Relaxed structures: P3221 SiO2(10-10) on R-3c LaAlO3(0001)

2 cells of SiO2(10-10) on 2 of LaAlO3(0001), with [0001] along [2-1-10]; the film is strained by −0.6% and −5.0% in the plane and +1.3% along its normal. The learned potential PET-MAD placed the film on the substrate, for up to three pairs of terminations. DFT then relaxed up to 6 Å on each side of the interface, with the rest of the substrate held and the rest of the film rigid, and the same atoms of each slab alone.

The interface (18 Al, 18 La, 114 O and 30 Si atoms), relaxed in r2SCAN+rVV10:
180
Lattice="-2.6748 4.6329 0 -8.0244 -4.6329 0 0 0 56" pbc="T T F"
O -5.95 2.6 7.497
La -5.327 -2.929 7.758
O -6.594 -0.942 7.922
O -9.304 -0.268 8.061
Al -8.057 -1.295 8.939
Al -5.385 3.041 9.036
O -2.523 -0.035 9.834
O -6.782 -2.535 9.896
O -9.333 -2.216 9.921
La -10.658 -0.005 9.915
O -4.114 2.171 9.891
O -4.148 -2.184 9.958
La -5.385 -0.006 10.002
O -7.773 -0.012 10.17
Al -2.652 1.532 10.889
Al -5.378 -3.07 11.081
La -8.071 -1.582 12.131
O -5.556 -1.486 12.084
O -3.944 0.643 12.074
O -1.303 0.866 12.114
O -2.798 3.088 12.075
La -2.634 -1.514 12.173
O -9.307 0.681 12.159
O -6.605 1.007 12.187
Al -5.362 0.017 13.204
Al 0 0.002 13.195
O -7.874 -3.089 14.293
La -5.35 -3.089 14.293
O -9.437 -0.902 14.293
O -4.087 -0.902 14.293
O -6.762 -0.642 14.293
O -1.413 -0.642 14.293
O -5.199 1.544 14.293
La -2.675 1.544 14.293
Al -8.024 -1.544 15.382
Al -2.675 -1.544 15.382
O -6.612 -2.186 16.471
O -8.175 0 16.471
La -5.35 0 16.471
O -2.825 0 16.471
La 0 0 16.471
O -6.612 2.186 16.471
O -1.262 2.186 16.471
O -3.937 2.447 16.471
Al -5.35 -3.089 17.56
Al -2.675 1.544 17.56
O -6.762 -3.73 18.649
La -8.024 -1.544 18.649
O -5.199 -1.544 18.649
La -2.675 -1.544 18.649
O -6.762 0.642 18.649
O -1.413 0.642 18.649
O -4.087 0.902 18.649
O -2.524 3.089 18.649
Al -5.35 0 19.738
Al 0 0 19.738
O -8.175 -3.089 20.827
La -5.35 -3.089 20.827
O -6.612 -0.902 20.827
O -9.287 -0.642 20.827
O -3.937 -0.642 20.827
O -5.5 1.544 20.827
La -2.675 1.544 20.827
O -3.937 3.73 20.827
Al -8.016 -1.53 21.928
Al -5.335 3.096 21.915
La -8.001 -4.619 22.98
O -6.741 -2.401 23.029
O -7.865 0.039 22.953
La -5.377 -0.01 22.991
O -2.49 0.023 22.997
O -4.052 2.208 22.972
O -9.402 -2.159 23.061
O -4.058 -2.189 23.061
Al -2.667 1.568 24.084
Al -8.04 1.509 24.187
O -9.358 0.516 25.036
La -2.76 -1.579 25.117
O -3.939 0.674 25.104
La -7.945 -1.519 25.216
O -5.512 -1.535 25.236
O -6.633 0.728 25.18
O -1.274 0.949 25.255
O -2.904 3.055 25.254
Al -5.222 0.048 26.202
Al -0.012 -0.007 26.181
O -5.307 1.643 27.199
O -3.964 -0.756 27.272
La -2.654 1.555 27.334
O -7.614 -3.171 27.376
O -9.547 -0.883 27.428
O -1.559 -0.608 27.432
Si -5.408 3.011 28.168
Si -9.531 0.44 28.399
O -8.004 0.544 28.978
O -4.081 2.258 29.158
O -3.528 -1.364 29.606
O -7.765 -4.21 29.763
O -1.775 2.111 30.044
O -5.699 0.101 30.117
Si -7.281 -0.077 30.302
O -7.452 -1.675 30.508
Si -8.36 -2.988 30.643
Si -3.333 2.143 30.557
Si -4.334 -0.545 30.714
O -3.495 0.714 31.281
O -7.864 0.66 31.625
O -3.793 3.291 31.569
O -4.617 -1.451 32.004
O -8.478 -3.51 32.171
Si -7.391 1.752 32.719
Si -3.322 4.252 32.761
O -9.957 -0.97 33.325
O -5.963 1.297 33.322
O -5.772 -2.699 33.922
O -1.76 -0.383 33.922
O -7.651 -0.951 34.512
O -3.638 1.365 34.512
Si -9.216 -1.235 34.725
Si -5.204 1.081 34.725
Si -6.297 -1.656 35.038
Si -2.285 0.661 35.038
O -5.268 -0.443 35.252
O -1.255 1.874 35.252
O -9.859 -0.257 35.838
O -5.847 2.06 35.838
O -6.474 -2.424 36.439
O -2.461 -0.107 36.439
Si -9.359 0.717 37.019
Si -5.347 3.034 37.019
O -7.963 0.148 37.599
O -3.951 2.464 37.599
O -7.779 -3.858 38.2
O -3.766 -1.541 38.2
O -5.644 0.207 38.789
O -1.632 2.523 38.789
Si -7.21 -0.077 39.002
Si -3.198 2.239 39.002
Si -8.303 -2.814 39.315
Si -4.291 -0.498 39.315
O -7.274 -1.601 39.53
O -3.261 0.715 39.53
O -7.853 0.902 40.115
O -3.841 3.218 40.115
O -8.48 -3.582 40.716
O -4.468 -1.266 40.716
Si -7.353 1.876 41.296
Si -3.341 4.192 41.296
O -9.97 -1.01 41.877
O -5.957 1.306 41.877
O -5.772 -2.699 42.477
O -1.76 -0.383 42.477
O -7.651 -0.951 43.066
O -3.638 1.365 43.066
Si -9.216 -1.235 43.279
Si -5.204 1.081 43.279
Si -6.285 -1.66 43.593
Si -2.273 0.656 43.593
O -5.264 -0.438 43.822
O -1.252 1.878 43.822
O -9.932 -0.25 44.356
O -5.92 2.066 44.356
O -6.38 -2.475 44.977
O -2.368 -0.158 44.977
Si -9.44 0.705 45.563
Si -5.428 3.022 45.563
O -8.3 -0.138 46.313
O -4.288 2.179 46.313
O -7.933 -3.609 46.652
O -3.92 -1.292 46.652
O -6.08 -0.092 47.429
O -2.067 2.225 47.429
Si -8.566 -2.548 47.615
Si -4.554 -0.231 47.615
Si -7.658 0.115 47.843
Si -3.646 2.432 47.843
O -7.897 -1.436 48.498
O -3.885 0.88 48.498
O -8.102 1.411 48.533
O -4.09 3.727 48.533

The strained slab of P3221 SiO2(10-10) alone (60 O and 30 Si atoms), relaxed in r2SCAN+rVV10:
90
Lattice="-2.6748 4.6329 0 -8.0244 -4.6329 0 0 0 35.84" pbc="T T F"
O -10.013 -0.789 7.452
O -5.997 1.431 7.513
Si -9.562 -0.082 8.697
Si -5.556 2.188 8.732
O -8.072 0.047 9.3
O -4.062 2.385 9.306
O -7.864 -3.905 9.705
O -3.873 -1.614 9.709
O -5.668 0.22 10.423
O -1.654 2.536 10.42
Si -7.235 -0.162 10.646
Si -3.218 2.151 10.645
Si -8.309 -2.889 10.859
Si -4.299 -0.579 10.856
O -7.228 -1.716 11.096
O -3.211 0.59 11.068
O -7.864 0.763 11.81
O -3.849 3.06 11.822
O -8.512 -3.674 12.25
O -4.493 -1.348 12.257
Si -7.362 1.822 12.917
Si -3.351 4.132 12.917
O -9.961 -1.014 13.507
O -5.951 1.301 13.507
O -5.767 -2.704 14.107
O -1.755 -0.388 14.107
O -7.645 -0.956 14.696
O -3.633 1.36 14.696
Si -9.211 -1.24 14.909
Si -5.199 1.076 14.909
Si -6.292 -1.661 15.222
Si -2.28 0.656 15.222
O -5.263 -0.448 15.437
O -1.25 1.869 15.437
O -9.854 -0.262 16.022
O -5.842 2.055 16.022
O -6.468 -2.429 16.623
O -2.456 -0.112 16.623
Si -9.354 0.712 17.203
Si -5.342 3.029 17.203
O -7.958 0.143 17.783
O -3.946 2.459 17.783
O -7.773 -3.863 18.384
O -3.761 -1.546 18.384
O -5.639 0.202 18.973
O -1.627 2.518 18.973
Si -7.205 -0.082 19.186
Si -3.193 2.234 19.186
Si -8.298 -2.819 19.499
Si -4.286 -0.503 19.499
O -7.269 -1.606 19.714
O -3.256 0.71 19.714
O -7.848 0.897 20.299
O -3.836 3.213 20.299
O -8.475 -3.587 20.9
O -4.462 -1.271 20.9
Si -7.348 1.871 21.48
Si -3.335 4.187 21.48
O -9.964 -1.015 22.061
O -5.952 1.301 22.061
O -5.767 -2.704 22.661
O -1.755 -0.388 22.661
O -7.645 -0.956 23.25
O -3.633 1.36 23.25
Si -9.211 -1.24 23.463
Si -5.199 1.076 23.463
Si -6.28 -1.666 23.777
Si -2.268 0.651 23.777
O -5.259 -0.443 24.006
O -1.247 1.873 24.006
O -9.927 -0.255 24.54
O -5.915 2.061 24.54
O -6.375 -2.48 25.161
O -2.362 -0.163 25.161
Si -9.435 0.7 25.747
Si -5.423 3.017 25.747
O -8.295 -0.143 26.497
O -4.283 2.174 26.497
O -7.928 -3.614 26.836
O -3.915 -1.297 26.836
O -6.074 -0.097 27.613
O -2.062 2.22 27.613
Si -8.561 -2.553 27.799
Si -4.549 -0.236 27.799
Si -7.653 0.11 28.027
Si -3.641 2.427 28.027
O -7.892 -1.441 28.682
O -3.88 0.875 28.682
O -8.097 1.406 28.717
O -4.085 3.722 28.717

The interface (18 Al, 18 La, 114 O and 30 Si atoms), relaxed in r2SCAN+rVV10:
180
Lattice="-2.6748 4.6329 0 -8.0244 -4.6329 0 0 0 56" pbc="T T F"
O -5.95 2.6 6.878
La -5.327 -2.929 7.139
O -6.594 -0.942 7.302
O -9.304 -0.268 7.441
Al -8.057 -1.295 8.319
Al -5.385 3.041 8.416
O -2.523 -0.035 9.214
O -6.782 -2.535 9.276
O -9.333 -2.216 9.301
O -4.148 -2.184 9.339
La -10.658 -0.005 9.295
O -4.114 2.171 9.271
La -5.385 -0.006 9.382
O -7.773 -0.012 9.55
Al -2.652 1.532 10.269
Al -5.378 -3.07 10.462
La -8.071 -1.582 11.511
O -5.556 -1.486 11.464
O -3.944 0.643 11.454
O -9.307 0.681 11.539
O -1.303 0.866 11.494
O -2.798 3.088 11.455
La -2.634 -1.514 11.553
O -6.605 1.007 11.567
Al -5.362 0.017 12.584
Al 0 0.002 12.575
O -7.874 -3.089 13.674
La -5.35 -3.089 13.674
O -9.437 -0.902 13.674
O -4.087 -0.902 13.674
O -6.762 -0.642 13.674
O -1.413 -0.642 13.674
O -5.199 1.544 13.674
La -2.675 1.544 13.674
Al -8.024 -1.544 14.762
Al -2.675 -1.544 14.762
O -6.612 -2.186 15.851
O -8.175 0 15.851
La -5.35 0 15.851
O -2.825 0 15.851
La 0 0 15.851
O -6.612 2.186 15.851
O -1.262 2.186 15.851
O -3.937 2.447 15.851
Al -5.35 -3.089 16.94
Al -2.675 1.544 16.94
O -6.762 -3.73 18.029
La -8.024 -1.544 18.029
O -5.199 -1.544 18.029
La -2.675 -1.544 18.029
O -6.762 0.642 18.029
O -1.413 0.642 18.029
O -4.087 0.902 18.029
O -2.524 3.089 18.029
Al -5.35 0 19.118
Al 0 0 19.118
O -8.175 -3.089 20.207
La -5.35 -3.089 20.207
O -6.612 -0.902 20.207
O -9.287 -0.642 20.207
O -3.937 -0.642 20.207
O -5.5 1.544 20.207
La -2.675 1.544 20.207
O -3.937 3.73 20.207
Al -8.038 -1.549 21.29
Al -5.36 3.059 21.314
La -8.01 -4.607 22.344
O -1.455 2.412 22.279
O -6.787 -2.42 22.415
O -4.117 -2.255 22.387
O -7.937 -0.023 22.438
La -5.366 -0.032 22.408
O -4.121 2.101 22.384
O -2.527 -0.058 22.462
Al -2.662 1.547 23.424
Al -5.397 -3.086 23.595
O -2.817 3.124 24.379
O -5.473 -1.479 24.532
La -7.988 -1.441 24.522
O -1.156 1.151 24.523
O -9.383 0.663 24.575
O -6.674 0.803 24.648
La -5.432 3.007 24.589
O -3.968 0.598 24.684
Al -2.783 4.553 25.456
Al -5.49 -0.045 25.732
O -1.654 -0.554 26.237
La -2.745 1.638 26.571
O -9.699 -0.794 26.82
O -5.151 1.336 26.908
O -5.987 -1.135 27.106
O -8.358 1.016 27.958
Si -9.267 -0.258 28.327
Si -5.519 -2.051 28.361
Si -5.242 1.907 28.445
O -2.043 1.086 28.465
O -3.921 -1.9 28.628
O -4.06 3.008 28.577
O -8.522 -1.407 29.168
Si -1.369 -0.121 29.217
O -7.812 -4.416 29.28
O -4.825 0.743 29.497
O -6.162 -1.864 29.839
Si -7.595 -1.51 30.503
O -2.312 -0.139 30.539
Si -3.73 0.67 30.718
O -7.554 -0.044 31.177
O -3.465 2.188 31.21
O -8.092 -2.558 31.649
O -4.388 -0.218 31.888
O -10.338 -0.41 32.388
O -6.311 1.914 32.366
Si -7.349 0.703 32.589
Si -3.345 3.009 32.592
Si -7.596 -3.512 32.899
Si -3.584 -1.196 32.899
O -6.031 -3.227 33.114
O -2.019 -0.911 33.114
O -6.829 -0.347 33.699
O -2.816 1.969 33.699
O -8.35 -3.281 34.301
O -4.338 -0.965 34.301
Si -5.735 -0.401 34.881
Si -1.723 1.915 34.881
O -9.543 -1.224 35.461
O -5.53 1.092 35.461
O -6.232 -1.378 36.061
O -2.22 0.939 36.061
O -8.332 0.755 36.651
O -4.32 3.071 36.651
Si -9.361 -0.459 36.864
Si -5.348 1.857 36.864
Si -5.59 -2.354 37.176
Si -1.578 -0.037 37.176
O -8.037 -4.385 37.391
O -4.025 -2.069 37.391
O -8.835 -1.506 37.976
O -4.822 0.811 37.976
O -6.344 -2.123 38.578
O -2.332 0.194 38.578
Si -7.741 -1.559 39.158
Si -3.729 0.757 39.158
O -7.536 -0.066 39.738
O -3.524 2.25 39.738
O -8.238 -2.536 40.338
O -4.226 -0.219 40.338
O -10.338 -0.404 40.928
O -6.326 1.913 40.928
Si -7.354 0.699 41.141
Si -3.342 3.015 41.141
Si -7.596 -3.512 41.453
Si -3.584 -1.196 41.453
O -6.031 -3.227 41.668
O -2.019 -0.911 41.668
O -6.829 -0.347 42.253
O -2.816 1.969 42.253
O -8.35 -3.291 42.857
O -4.338 -0.975 42.857
Si -5.74 -0.427 43.434
Si -1.728 1.89 43.434
O -9.544 -1.262 44.049
O -5.532 1.054 44.049
O -6.244 -1.433 44.592
O -2.232 0.883 44.592
O -8.289 0.704 45.257
O -4.276 3.02 45.257
Si -9.357 -0.486 45.441
Si -5.344 1.83 45.441
Si -5.586 -2.38 45.719
Si -1.574 -0.064 45.719
O -8.034 -4.384 45.94
O -4.022 -2.068 45.94
O -8.833 -1.528 46.57
O -4.821 0.788 46.57
O -6.362 -2.149 47.117
O -2.35 0.167 47.117
Si -7.714 -1.543 47.74
Si -3.701 0.773 47.74
O -7.888 -1.009 49.135
O -3.876 1.307 49.135

The strained slab of P3221 SiO2(10-10) alone (60 O and 30 Si atoms), relaxed in r2SCAN+rVV10:
90
Lattice="-2.6748 4.6329 0 -8.0244 -4.6329 0 0 0 35.84" pbc="T T F"
O -5.91 1.045 6.917
O -3.042 0.79 7.298
Si -7.264 1.77 7.408
O -8.471 0.747 7.642
O -4.713 -1.371 7.656
Si -4.508 1.382 7.731
O -4.438 3.005 7.662
O -0.429 0.478 8.034
Si -1.949 -0.106 8.151
Si -7.011 -4.034 8.746
O -4.844 0.955 9.261
O -7.09 -2.582 9.531
O -9.267 -0.817 9.511
O -2.406 0.062 9.716
Si -8.048 -1.534 10.379
Si -3.73 0.726 10.402
O -7.359 -0.182 10.982
O -3.432 2.198 10.997
O -4.253 -0.244 11.573
O -8.387 -2.501 11.656
O -10.342 -0.404 12.155
O -6.327 1.9 12.159
Si -7.341 0.67 12.361
Si -3.34 3.003 12.379
Si -7.604 -3.521 12.688
Si -3.592 -1.205 12.688
O -6.039 -3.236 12.903
O -2.027 -0.92 12.903
O -6.836 -0.357 13.488
O -2.824 1.96 13.488
O -8.358 -3.29 14.089
O -4.346 -0.974 14.089
Si -5.743 -0.41 14.67
Si -1.73 1.906 14.67
O -9.55 -1.234 15.25
O -5.538 1.083 15.25
O -6.24 -1.387 15.85
O -2.228 0.929 15.85
O -8.34 0.745 16.439
O -4.328 3.062 16.439
Si -9.368 -0.469 16.652
Si -5.356 1.848 16.652
Si -5.598 -2.363 16.965
Si -1.586 -0.047 16.965
O -8.045 -4.395 17.18
O -4.033 -2.078 17.18
O -8.842 -1.515 17.765
O -4.83 0.802 17.765
O -6.352 -2.132 18.367
O -2.339 0.184 18.367
Si -7.749 -1.569 18.947
Si -3.736 0.748 18.947
O -7.544 -0.075 19.527
O -3.532 2.241 19.527
O -8.246 -2.545 20.127
O -4.234 -0.229 20.127
O -10.346 -0.413 20.717
O -6.334 1.903 20.717
Si -7.362 0.689 20.93
Si -3.35 3.006 20.93
Si -7.604 -3.521 21.242
Si -3.592 -1.205 21.242
O -6.039 -3.236 21.457
O -2.027 -0.92 21.457
O -6.836 -0.357 22.042
O -2.824 1.96 22.042
O -8.358 -3.3 22.646
O -4.346 -0.984 22.646
Si -5.748 -0.436 23.223
Si -1.736 1.88 23.223
O -9.552 -1.271 23.838
O -5.54 1.045 23.838
O -6.252 -1.443 24.381
O -2.24 0.874 24.381
O -8.296 0.694 25.046
O -4.284 3.011 25.046
Si -9.364 -0.496 25.23
Si -5.352 1.821 25.23
Si -5.594 -2.389 25.508
Si -1.581 -0.073 25.508
O -8.042 -4.393 25.729
O -4.03 -2.077 25.729
O -8.841 -1.538 26.359
O -4.829 0.779 26.359
O -6.37 -2.159 26.906
O -2.357 0.158 26.906
Si -7.721 -1.553 27.529
Si -3.709 0.764 27.529
O -7.896 -1.019 28.924
O -3.884 1.298 28.924
